Relaxed crystal structures

Ru4B (P63/mmc), relaxed in r2SCAN:
{"group": "P6_3/mmc", "cell": {"a": 5.727, "c": 4.338}, "sites": [["Ru", "2c", "1/3", "2/3", 0.25], ["Ru", "6h", 0.8149, 0.6298, 0.25], ["B", "2a", 0, 0, 0]]}

Ru4B (P63/mmc), relaxed in r2SCAN:
{"group": "P6_3/mmc", "cell": {"a": 2.747, "c": 18.691}, "sites": [["Ru", "4f", "1/3", "2/3", 0.1724], ["Ru", "4f", "1/3", "2/3", 0.5552], ["B", "2b", 0, 0, 0.25]]}

Ru4B (P-3m1), relaxed in r2SCAN:
{"group": "P-3m1", "cell": {"a": 2.752, "c": 9.344}, "sites": [["Ru", "2d", "1/3", "2/3", 0.1539], ["Ru", "2d", "1/3", "2/3", 0.6089], ["B", "1a", 0, 0, 0]]}

Ru4B (P-6m2), relaxed in r2SCAN:
{"group": "P-6m2", "cell": {"a": 2.756, "c": 73.926}, "sites": [["Ru", "1a", 0, 0, 0], ["Ru", "2g", 0, 0, 0.0391], ["Ru", "2g", 0, 0, 0.0783], ["Ru", "2g", 0, 0, 0.1175], ["Ru", "2g", 0, 0, 0.1567], ["Ru", "2i", "2/3", "1/3", 0.1865], ["Ru", "2g", 0, 0, 0.2147], ["Ru", "2i", "2/3", "1/3", 0.2431], ["Ru", "2g", 0, 0, 0.2718], ["Ru", "2i", "2/3", "1/3", 0.3004], ["Ru", "2g", 0, 0, 0.3288], ["Ru", "2i", "2/3", "1/3", 0.3574], ["Ru", "2g", 0, 0, 0.3859], ["Ru", "2i", "2/3", "1/3", 0.4144], ["Ru", "2g", 0, 0, 0.4429], ["Ru", "2i", "2/3", "1/3", 0.4715], ["Ru", "1b", 0, 0, 0.5], ["B", "2h", "1/3", "2/3", 0.0196], ["B", "2h", "1/3", "2/3", 0.0587], ["B", "2h", "1/3", "2/3", 0.098], ["B", "2h", "1/3", "2/3", 0.1375]]}

Ru4B (Pbcm), relaxed in r2SCAN:
{"group": "Pbcm", "cell": {"a": 4.765, "b": 5.26, "c": 9.704}, "sites": [["Ru", "4c", 0.5876, 0.25, 0], ["Ru", "8e", 0.0889, 0.1138, 0.1116], ["Ru", "4d", 0.5896, 0.9606, 0.25], ["B", "4d", 0.1842, 0.8074, 0.25]]}

Ru4B (P63/mmc), relaxed in r2SCAN:
{"group": "P6_3/mmc", "cell": {"a": 2.759, "c": 18.454}, "sites": [["Ru", "4f", "1/3", "2/3", 0.1725], ["Ru", "4f", "1/3", "2/3", 0.5572], ["B", "2d", "1/3", "2/3", 0.75]]}

Ru4B (Cm), relaxed in r2SCAN:
{"group": "Cm", "cell": {"a": 16.227, "b": 2.75, "c": 43.73, "beta": 84.92}, "sites": [["Ru", "2a", 0, 0, 0], ["Ru", "2a", 0.6377, 0, 0.022], ["Ru", "2a", 0.2791, 0, 0.037], ["Ru", "2a", 0.9171, 0, 0.0593], ["Ru", "2a", 0.5579, 0, 0.0811], ["Ru", "2a", 0.1998, 0, 0.1001], ["Ru", "2a", 0.8389, 0, 0.1205], ["Ru", "2a", 0.4786, 0, 0.1415], ["Ru", "2a", 0.1204, 0, 0.1614], ["Ru", "2a", 0.761, 0, 0.1819], ["Ru", "2a", 0.4, 0, 0.2027], ["Ru", "2a", 0.0404, 0, 0.2222], ["Ru", "2a", 0.6824, 0, 0.2428], ["Ru", "2a", 0.3223, 0, 0.2651], ["Ru", "2a", 0.9625, 0, 0.2832], ["Ru", "2a", 0.6045, 0, 0.302], ["Ru", "2a", 0.2377, 0, 0.3263], ["Ru", "2a", 0.8471, 0, 0.3568], ["Ru", "2a", 0.4617, 0, 0.3875], ["Ru", "2a", 0.0781, 0, 0.4133], ["Ru", "2a", 0.6926, 0, 0.441], ["Ru", "2a", 0.3081, 0, 0.4692], ["Ru", "2a", 0.9229, 0, 0.4972], ["Ru", "2a", 0.5379, 0, 0.525], ["Ru", "2a", 0.1531, 0, 0.5528], ["Ru", "2a", 0.7682, 0, 0.5806], ["Ru", "2a", 0.3833, 0, 0.6086], ["Ru", "2a", 0.9983, 0, 0.6364], ["Ru", "2a", 0.6134, 0, 0.6642], ["Ru", "2a", 0.2284, 0, 0.6921], ["Ru", "2a", 0.8435, 0, 0.7201], ["Ru", "2a", 0.4587, 0, 0.7479], ["Ru", "2a", 0.0737, 0, 0.7758], ["Ru", "2a", 0.6888, 0, 0.8035], ["Ru", "2a", 0.3042, 0, 0.8312], ["Ru", "2a", 0.9188, 0, 0.8598], ["Ru", "2a", 0.5332, 0, 0.8875], ["Ru", "2a", 0.1486, 0, 0.9135], ["Ru", "2a", 0.7665, 0, 0.9416], ["Ru", "2a", 0.369, 0, 0.9756], ["Ru", "2a", 0.9999, 0, 0.3385], ["Ru", "2a", 0.6177, 0, 0.3617], ["Ru", "2a", 0.2318, 0, 0.3897], ["Ru", "2a", 0.8459, 0, 0.418], ["Ru", "2a", 0.4627, 0, 0.4464], ["Ru", "2a", 0.078, 0, 0.4738], ["Ru", "2a", 0.6925, 0, 0.5018], ["Ru", "2a", 0.3074, 0, 0.5298], ["Ru", "2a", 0.9226, 0, 0.5576], ["Ru", "2a", 0.5379, 0, 0.5854], ["Ru", "2a", 0.1529, 0, 0.6132], ["Ru", "2a", 0.7679, 0, 0.6411], ["Ru", "2a", 0.383, 0, 0.669], ["Ru", "2a", 0.998, 0, 0.6969], ["Ru", "2a", 0.6132, 0, 0.7248], ["Ru", "2a", 0.2282, 0, 0.7525], ["Ru", "2a", 0.8435, 0, 0.7803], ["Ru", "2a", 0.4584, 0, 0.8085], ["Ru", "2a", 0.0731, 0, 0.8363], ["Ru", "2a", 0.6887, 0, 0.8638], ["Ru", "2a", 0.3041, 0, 0.8915], ["Ru", "2a", 0.9188, 0, 0.9216], ["Ru", "2a", 0.5336, 0, 0.9486], ["Ru", "2a", 0.1541, 0, 0.9722], ["B", "2a", 0.7639, 0, 0.9937], ["B", "2a", 0.4099, 0, 0.0206], ["B", "2a", 0.0492, 0, 0.0433], ["B", "2a", 0.6955, 0, 0.0625], ["B", "2a", 0.3303, 0, 0.082], ["B", "2a", 0.9703, 0, 0.1035], ["B", "2a", 0.6114, 0, 0.124], ["B", "2a", 0.2525, 0, 0.1444], ["B", "2a", 0.8916, 0, 0.1649], ["B", "2a", 0.5323, 0, 0.1849], ["B", "2a", 0.1732, 0, 0.2057], ["B", "2a", 0.813, 0, 0.2273], ["B", "2a", 0.4519, 0, 0.2465], ["B", "2a", 0.0934, 0, 0.266], ["B", "2a", 0.7355, 0, 0.2891], ["B", "2a", 0.3857, 0, 0.3162]]}

Ru4B (P-6m2), relaxed in r2SCAN:
{"group": "P-6m2", "cell": {"a": 2.757, "c": 18.471}, "sites": [["Ru", "1a", 0, 0, 0], ["Ru", "2g", 0, 0, 0.1559], ["Ru", "2h", "1/3", "2/3", 0.2718], ["Ru", "2g", 0, 0, 0.386], ["Ru", "1d", "1/3", "2/3", 0.5], ["B", "2h", "1/3", "2/3", 0.0797]]}
